Relaxed structures: amorphous Ti45Te55 oxide

A learned potential made each cell by melting and quenching, and DFT then relaxed it at 0 K.

A cell of the glass, with its volume free (O66Te18Ti15), relaxed in r2SCAN+rVV10:
99
Lattice="11.1155 0 0 0 11.1155 0 0 0 11.1155" pbc="T T T"
Ti 8.173 2.592 0.141
Te 11.064 4.209 0.114
O 9.942 8.287 0.148
O 4.331 8.285 0.161
Te 3.002 6.931 0.411
O 6.963 7.199 0.42
O 1.535 8.198 0.427
O 0.495 0.322 0.536
O 10.801 5.972 0.814
Te 4.849 3.876 0.929
Ti 6.051 8.664 0.892
O 4.973 10.741 1.237
O 7.196 1.229 1.258
Te 3.093 10.638 1.346
Te 9.706 10.65 1.261
Ti 0.03 7.808 1.556
O 5.051 5.751 1.832
O 2.437 3.86 1.933
O 8.208 3.326 2.123
Te 8.671 5.453 2.224
O 10.931 9.54 2.243
O 3.003 1.141 2.416
O 8.136 9.711 2.402
O 9.63 0.864 2.592
Te 1.556 2.421 2.671
O 9.408 7.33 2.711
O 5.64 8.288 2.676
O 1.145 6.976 2.822
O 3.082 9.509 2.821
Ti 7.946 1.727 2.977
O 10.052 4.825 3.315
Ti 5.471 6.38 3.403
O 7.319 5.97 3.479
O 6.237 1.896 3.703
O 3.606 7.073 3.823
Te 8.264 8.451 3.807
Te 2.026 6.124 4.229
Ti 4.356 9.055 4.226
O 5.009 4.763 4.287
O 5.158 10.648 4.384
O 1.873 2.827 4.465
O 8.074 0.639 4.73
O 9.473 2.711 4.902
O 9.715 8.888 4.905
Te 1.174 9.327 5.04
O 1.514 0.211 5.11
O 5.582 7.88 5.137
Te 10.348 4.319 5.345
Te 5.845 1.06 5.357
O 4.227 2.15 5.369
O 1.265 7.249 5.491
O 3.047 9.248 5.564
O 8.788 5.286 5.732
Ti 2.403 1.536 5.862
Te 9.396 0.878 6.08
O 6.649 3.126 6.128
Te 5.139 4.253 6.074
O 6.316 5.729 6.548
O 0.325 9.455 6.718
Ti 5.777 7.587 6.923
Ti 9.57 8.827 6.941
O 8.628 10.394 6.871
O 7.738 7.77 6.985
O 1.315 2.232 7.067
O 3.986 7.006 7.211
O 3.562 0.545 7.29
O 10.475 3.997 7.29
O 8.458 1.821 7.412
O 1.975 5.194 7.447
Ti 8.375 6.039 7.367
O 10.028 6.942 7.375
O 5.377 9.401 7.46
O 5.25 2.669 8.234
Ti 7.089 2.801 8.178
Ti 0.96 3.759 8.176
Te 3.813 10.047 8.249
Te 3.552 5.618 8.446
O 7.592 4.503 8.507
O 9.843 9.13 8.801
O 2.754 3.282 8.996
O 5.958 6.677 9.034
Ti 3.813 1.922 9.201
O 8.699 6.569 9.418
O 4.803 0.005 9.491
O 2.716 6.923 9.609
Te 10.393 7.499 9.561
O 2.26 0.625 9.673
O 0.311 2.578 9.672
O 0.586 5.002 9.674
Te 0.364 0.701 9.787
O 7.101 1.815 9.871
Ti 7.05 5.929 10.133
O 9.214 4.152 10.819
O 3.9 4.929 10.826
Ti 6.095 0.459 10.948
O 4.568 2.136 10.906
O 6.876 9.984 10.918
O 9.499 1.527 10.965
O 6.525 4.274 11.105

A cell of the glass, with its volume free (O66Te18Ti15), relaxed in r2SCAN+rVV10:
99
Lattice="11.1309 0 0 0 11.1309 0 0 0 11.1309" pbc="T T T"
O 5.457 4.752 0.02
O 7.947 1.919 0.051
O 6.802 6.966 0.068
O 1.034 7.313 0.15
O 4.845 8.965 0.208
O 0.141 9.46 0.647
O 0.927 1.078 0.89
O 8.23 9.515 0.852
Te 1.745 5.502 1.048
O 7.86 4.464 1.133
Te 8.154 6.344 1.146
O 5.603 2.691 1.415
O 9.378 0.473 1.49
Ti 3.702 2.802 1.484
O 3.656 0.843 1.618
Ti 4.493 10.144 1.585
O 2.568 9.895 1.711
O 6.083 0.046 1.799
Te 9.425 2.352 1.807
O 3.284 4.571 1.772
Ti 1.311 8.472 1.805
O 2.538 6.992 1.91
Ti 1.923 0.534 2.373
Te 9.152 9.709 2.521
O 1.955 2.511 2.601
O 11.057 7.501 2.622
Ti 6.202 1.519 2.803
O 7.851 2.353 2.881
O 6.609 6.268 2.939
O 4.675 9.292 3.187
O 8.014 8.34 3.346
O 0.531 10.539 3.273
O 10.481 2.29 3.389
O 0.71 4.975 3.483
O 4.579 2.54 3.554
O 8.099 10.894 3.7
Ti 0.891 3.261 3.973
Te 5.188 5.283 3.971
O 1.987 8.456 4.03
O 2.666 0.574 4.241
Ti 0.092 6.64 4.202
O 9.451 6.086 4.358
Ti 7.814 6.824 4.361
Ti 3.726 8.53 4.542
O 5.902 0.73 4.59
O 4.588 6.907 4.752
O 10.662 8.449 5.045
O 2.317 3.122 5.14
O 6.762 5.243 5.124
Te 0.659 9.983 5.093
Te 6.883 10.328 5.109
Te 3.732 1.869 5.154
O 10.208 10.968 5.622
O 11.015 3.013 5.811
O 4.52 4.39 5.772
O 0.917 6.162 5.864
O 4.072 9.697 5.92
Te 9.092 3.045 6.01
O 7.805 7.736 6.032
O 7.709 11.118 6.586
O 6.588 2.934 6.925
O 8.945 4.645 6.982
Te 9.483 7.499 6.954
O 2.431 8.024 6.953
Te 5.856 4.632 7.112
Ti 9.788 0.013 7.452
O 9.431 1.994 7.548
Te 1.729 6.057 7.543
O 9.613 9.202 7.708
Te 3.065 9.652 7.667
O 0.365 0.456 7.788
O 2.485 2.261 7.782
Ti 0.717 2.58 7.757
O 0.766 4.377 7.909
O 4.814 0.864 8.011
O 4.409 4.055 8.411
O 8.546 6.729 8.526
O 0.312 6.871 8.532
O 4.632 9.156 8.547
Te 6.594 1.186 8.555
Ti 3.711 2.029 9.157
Te 9.259 5.033 9.151
O 4.783 6.734 9.44
O 1.565 9.247 9.391
O 7.581 4.278 9.507
O 9.305 11.126 9.515
O 0.442 2.345 9.616
O 5.69 2.304 9.828
O 2.718 0.63 9.869
Te 5.829 8.249 9.885
O 6.641 10.915 9.949
Ti 4.211 5.054 9.984
Te 0.045 8.397 10.081
Te 0.821 0.545 10.186
O 2.501 5.487 10.431
O 3.428 3.001 10.77
Ti 8.225 0.021 10.919
O 9.476 6.03 10.872
Ti 6.754 3.435 11.105

A cell of the glass, with its volume free (O66Te18Ti15), relaxed in r2SCAN+rVV10:
99
Lattice="11.1116 0 0 0 11.1116 0 0 0 11.1116" pbc="T T T"
O 6.509 10.508 0.342
O 4.065 0.644 0.465
Te 4.188 2.565 0.663
Te 8.534 3.455 0.652
O 8.711 8.114 0.771
Te 8.522 10.913 0.753
O 6.769 4.077 0.996
O 11.044 6.824 0.971
O 3.723 9.317 1.006
Ti 4.74 7.7 1.191
O 10.547 0.024 1.257
O 8.056 1.569 1.303
O 6.427 6.725 1.534
O 3.557 6.436 1.563
Te 3.976 10.782 2.205
O 1.153 4.842 2.333
O 2.117 10.658 2.429
O 3.732 2.006 2.509
O 8.878 5.894 2.527
Te 8.149 7.673 2.491
O 8.252 10.275 2.501
O 0.965 2.048 2.631
Ti 6.128 5.075 2.599
Ti 0.474 0.333 2.664
O 4.457 4.427 2.817
Ti 0.044 6.374 2.751
O 9.87 3.51 3.028
O 5.021 8.525 3.011
Ti 2.738 5.664 3.092
O 1.553 7.12 3.223
O 10.136 8.045 3.345
Ti 0.509 3.445 3.636
O 7.169 3.958 3.645
Ti 8.954 4.652 4.142
O 6.128 6.309 4.05
Ti 3.922 2.978 4.244
O 10.753 10.805 4.159
O 2.384 4.068 4.32
Te 7.27 10.801 4.337
O 5.54 1.616 4.538
O 10.844 5.247 4.504
O 3.556 6.572 4.608
O 8.193 1.297 4.685
Te 5.02 7.693 4.71
Ti 10.424 9.142 4.788
O 3.94 10.154 4.856
O 8.501 9.503 5
O 8.524 6.305 5.054
O 11.076 2.441 5.224
O 2.981 1.688 5.271
Ti 6.63 2.902 5.277
O 5.087 3.871 5.43
O 1.113 8.911 5.416
O 8.587 3.557 5.615
Ti 9.566 1.955 6.012
Te 4.03 0.359 6.115
O 6.692 10.755 6.308
O 10.054 8.135 6.507
Te 0.442 4.861 6.714
O 1.453 6.471 6.791
Te 8.664 6.897 6.803
O 9.392 0.301 6.993
O 6.774 2.424 7.111
O 3.364 8.281 7.191
Te 1.481 8.409 7.192
O 2.424 10.906 7.265
O 9.904 5.553 7.385
Te 7.987 10.205 7.599
O 9.85 2.842 7.703
Te 3.994 5.305 7.928
O 5.227 6.725 8.143
O 0.887 1.499 8.362
O 1.355 4.186 8.351
O 7.354 4.852 8.528
O 6.057 9.372 8.595
Ti 6.613 3.024 8.764
O 4.933 3.926 8.78
Ti 4.458 8.48 8.894
O 7.54 0.29 8.979
Te 2.598 0.741 8.977
Te 10.349 1.863 9.222
O 8.51 7.362 9.22
O 4.055 10.419 9.302
O 3.079 5.685 9.546
O 0.153 6.185 9.574
O 2.46 8.357 9.635
O 5.577 1.72 9.759
Te 7.22 6.126 9.911
Ti 5.829 10.995 9.86
O 8.108 2.812 10.02
O 10.848 8.797 10.122
Te 1.327 4.801 10.185
O 1.451 10.895 10.179
O 10.887 3.313 10.313
O 4.986 7.804 10.511
Ti 10.043 7.162 10.6
O 8.77 5.458 10.835
O 2.578 2.798 10.905
Te 1.433 9.122 10.969

A cell of the glass, with its volume free (O66Te18Ti15), relaxed in r2SCAN+rVV10:
99
Lattice="11.1889 0 0 0 11.1889 0 0 0 11.1889" pbc="T T T"
O 2.205 4.979 0.164
Ti 5.359 0.861 0.27
Te 7.579 3.616 0.286
O 4.525 10.084 0.266
O 1.934 10.515 0.295
O 3.39 7.379 0.556
Te 11.087 7.54 0.609
O 8.801 2.337 0.948
O 10.481 5.805 0.959
O 7.506 9.003 0.958
O 6.82 0.52 1.228
Te 1.936 0.983 1.174
Ti 3.277 9.045 1.186
O 3.816 1.147 1.45
O 4.933 5.31 1.539
Ti 3.238 5.706 1.647
O 9.174 10.756 1.742
O 10.08 8.22 2.106
O 1.735 8.914 2.316
Te 8.484 9.182 2.546
Ti 8.377 1.39 2.617
O 2.987 3.992 2.605
Te 4.741 3.333 2.758
O 4.173 8.882 2.77
Te 10.349 4.872 2.9
O 8.548 5.455 2.879
O 7.415 2.831 3.16
O 2.792 6.545 3.335
O 9.942 1.597 3.483
O 7.485 0.049 3.736
O 0.094 6.247 3.759
Ti 2.618 8.579 3.805
Te 5.575 10.912 4.028
O 1.464 1.257 4.132
O 5.588 4.424 4.107
O 4.219 2.086 4.161
Ti 7.695 4.401 4.322
Ti 11.149 2.494 4.629
O 1.141 3.943 4.623
O 9.676 3.991 4.575
O 0.883 9.75 4.586
O 3.346 10.33 4.744
Ti 1.742 5.638 4.883
O 6.148 9.367 4.934
O 7.169 5.981 5.213
Te 5.221 6.265 5.308
O 1.884 7.655 5.332
Te 1.876 0.088 5.527
O 5.689 0.72 5.667
O 9.756 9.807 5.689
Te 0.06 8.421 5.77
O 7.471 3.33 5.863
O 3.368 5.3 5.856
Te 4.808 2.383 6.123
Te 9.163 0.348 6.18
O 10.94 1.675 6.163
O 0.776 5.805 6.557
O 4.939 7.749 6.632
Ti 6.186 9.069 6.812
O 3.253 1.514 6.854
O 5.496 5.288 7.048
O 7.604 10.712 7.057
O 0.953 9.269 7.262
O 9.51 4.462 7.484
O 7.513 8.082 7.485
Te 7.756 3.783 7.704
O 8.499 1.978 7.753
O 5.924 1.983 7.854
Ti 10.792 5.718 7.86
O 10.009 7.333 7.897
O 5.327 10.37 7.88
O 9.996 11.184 7.959
Te 3.876 5.352 8.094
Ti 6.795 0.538 8.384
O 3.905 3.514 8.373
O 1.385 0.553 8.6
Ti 2.742 1.932 8.856
O 1.412 3.445 8.91
Ti 8.555 7.922 8.993
O 2.804 9.406 9.127
Te 1.017 9.965 9.085
Te 9.871 1.393 9.311
O 5.282 8.275 9.515
O 0.302 5.702 9.586
O 8.145 9.562 9.643
Ti 4.527 9.984 9.558
O 3.915 0.885 9.699
O 5.054 5.526 9.737
O 8.063 1.021 9.849
O 8.507 3.676 9.862
O 7.526 6.674 9.914
O 6.165 11.022 10.073
O 9.97 8.055 10.454
O 10.09 0.002 10.635
Te 0.753 4.1 10.566
Te 5.814 6.946 10.739
O 1.906 2.106 10.856
O 6.019 2.594 11.021
Ti 8.206 10.657 11.087
